Relaxed structures: F-43m HfPdSn(100) on Fm-3m MnO(100)

2 cells of HfPdSn(100) on 2 of MnO(100), with [001] along [01-1]; the film is strained by −0.3% and −2.3% in the plane and +1.4% along its normal. The learned potential PET-MAD placed the film on the substrate, for up to three pairs of terminations. DFT then relaxed up to 6 Å on each side of the interface, with the rest of the substrate held and the rest of the film rigid, and the same atoms of each slab alone.

The interface (14 Hf, 36 Mn, 36 O, 14 Pd and 14 Sn atoms), relaxed in r2SCAN+rVV10:
114
Lattice="0 6.158 0 -6.2823 0 0 0 0 56" pbc="T T F"
O -4.712 1.037 7.143
O -1.571 1.037 7.143
Mn -3.141 2.577 7.143
Mn 0 2.577 7.143
O -4.712 4.116 7.143
O -1.571 4.116 7.143
Mn -3.141 5.656 7.143
Mn 0 5.656 7.143
Mn -4.712 1.1 9.341
Mn -1.571 1.1 9.341
O -3.141 2.639 9.341
O 0 2.639 9.341
Mn -4.712 4.179 9.341
Mn -1.571 4.179 9.341
O -3.141 5.718 9.341
O 0 5.718 9.341
O -4.712 1.163 11.539
O -1.571 1.163 11.539
Mn -3.141 2.702 11.539
Mn 0 2.702 11.539
O -4.712 4.242 11.539
O -1.571 4.242 11.539
Mn -3.141 5.781 11.539
Mn 0 5.781 11.539
Mn -4.712 1.226 13.738
Mn -1.571 1.226 13.738
O -3.141 2.765 13.738
O 0 2.765 13.738
Mn -4.712 4.304 13.738
Mn -1.571 4.304 13.738
O -3.141 5.844 13.738
O 0 5.844 13.738
O -4.712 1.288 15.936
O -1.571 1.288 15.936
Mn -3.141 2.828 15.936
Mn 0 2.828 15.936
O -4.712 4.367 15.936
O -1.571 4.367 15.936
Mn -3.141 5.907 15.936
Mn 0 5.907 15.936
Mn -4.712 1.351 18.134
Mn -1.571 1.351 18.134
O -3.141 2.891 18.134
O 0 2.891 18.134
Mn -4.712 4.43 18.134
Mn -1.571 4.43 18.134
O -3.141 5.97 18.134
O 0 5.97 18.134
O -1.57 1.411 20.339
Mn -0.004 2.948 20.343
O -4.711 4.491 20.338
O -1.571 4.49 20.348
Mn -3.14 6.03 20.342
O -4.714 1.412 20.353
Mn -3.138 2.951 20.357
Mn -0.002 6.034 20.357
Mn -1.581 1.476 22.547
O -3.145 3.011 22.539
Mn -4.717 4.563 22.516
O 0.001 6.091 22.542
Mn -4.706 1.479 22.567
O -0.002 3.012 22.562
Mn -1.565 4.557 22.57
O -3.139 6.096 22.56
O -4.689 4.61 24.605
Mn -3.134 0.018 24.724
O -4.731 1.532 24.685
O -1.589 1.507 24.693
Mn -0.019 3.061 24.71
O -1.558 4.584 24.694
Mn -0.035 0.033 24.87
Mn -3.11 3.049 24.873
Pd -4.71 4.641 26.795
Sn -0.089 0.117 28.164
Sn -3.039 3.012 28.166
Hf -3.139 0.022 28.3
Hf -6.27 3.111 28.31
Pd -4.707 1.563 29.882
Pd -1.564 4.642 29.882
Hf -6.275 0.02 31.452
Sn -3.137 0.022 31.468
Sn -6.277 3.101 31.471
Hf -3.137 3.102 31.452
Pd -1.565 1.561 33.058
Pd -4.706 4.64 33.058
Sn -6.277 0.021 34.656
Hf -3.136 0.021 34.656
Hf -6.277 3.1 34.656
Sn -3.136 3.1 34.656
Pd -4.706 1.561 36.253
Pd -1.565 4.64 36.253
Hf -6.277 0.021 37.851
Sn -3.136 0.021 37.851
Sn -6.277 3.1 37.851
Hf -3.136 3.1 37.851
Pd -1.565 1.561 39.448
Pd -4.706 4.64 39.448
Sn -6.277 0.021 41.046
Hf -3.136 0.021 41.046
Hf -6.277 3.1 41.046
Sn -3.136 3.1 41.046
Pd -4.706 1.561 42.643
Pd -1.565 4.64 42.643
Hf -6.278 0.017 44.235
Sn -3.138 0.021 44.221
Sn -6.276 3.099 44.221
Hf -3.134 3.102 44.234
Pd -1.565 1.559 45.803
Pd -4.704 4.638 45.81
Hf -3.131 0.022 47.344
Hf -6.278 3.096 47.344
Sn -3.011 3.214 47.566
Sn -0.121 6.056 47.563
Pd -4.709 1.552 48.769

The strained slab of F-43m HfPdSn(100) alone (14 Hf, 14 Pd and 14 Sn atoms), relaxed in r2SCAN+rVV10:
42
Lattice="0 6.158 0 -6.2823 0 0 0 0 35.84" pbc="T T F"
Pd -4.713 4.629 6.946
Sn -0.104 0.108 8.217
Sn -3.037 2.99 8.217
Hf -3.134 0.013 8.406
Hf -0.007 3.085 8.407
Pd -4.711 1.549 9.964
Pd -1.571 4.628 9.966
Hf -6.28 0.008 11.529
Sn -3.14 0.011 11.549
Hf -3.142 3.09 11.528
Sn 0.001 3.088 11.548
Pd -1.569 1.549 13.129
Pd -4.71 4.628 13.129
Sn -6.281 0.009 14.726
Hf -3.14 0.009 14.726
Hf -6.281 3.088 14.726
Sn -3.14 3.088 14.726
Pd -4.71 1.549 16.324
Pd -1.569 4.628 16.324
Hf -6.281 0.009 17.921
Sn -3.14 0.009 17.921
Sn -6.281 3.088 17.921
Hf -3.14 3.088 17.921
Pd -1.569 1.549 19.519
Pd -4.71 4.628 19.519
Sn -6.281 0.009 21.116
Hf -3.14 0.009 21.116
Hf -6.281 3.088 21.116
Sn -3.14 3.088 21.116
Pd -4.71 1.549 22.714
Pd -1.569 4.628 22.714
Hf -6.281 0.005 24.306
Sn -3.142 0.009 24.292
Sn -6.28 3.087 24.292
Hf -3.138 3.09 24.305
Pd -1.569 1.547 25.874
Pd -4.708 4.625 25.88
Hf -3.134 0.01 27.414
Hf 0.001 3.084 27.414
Sn -3.015 3.202 27.637
Sn -0.125 6.043 27.634
Pd -4.713 1.54 28.84
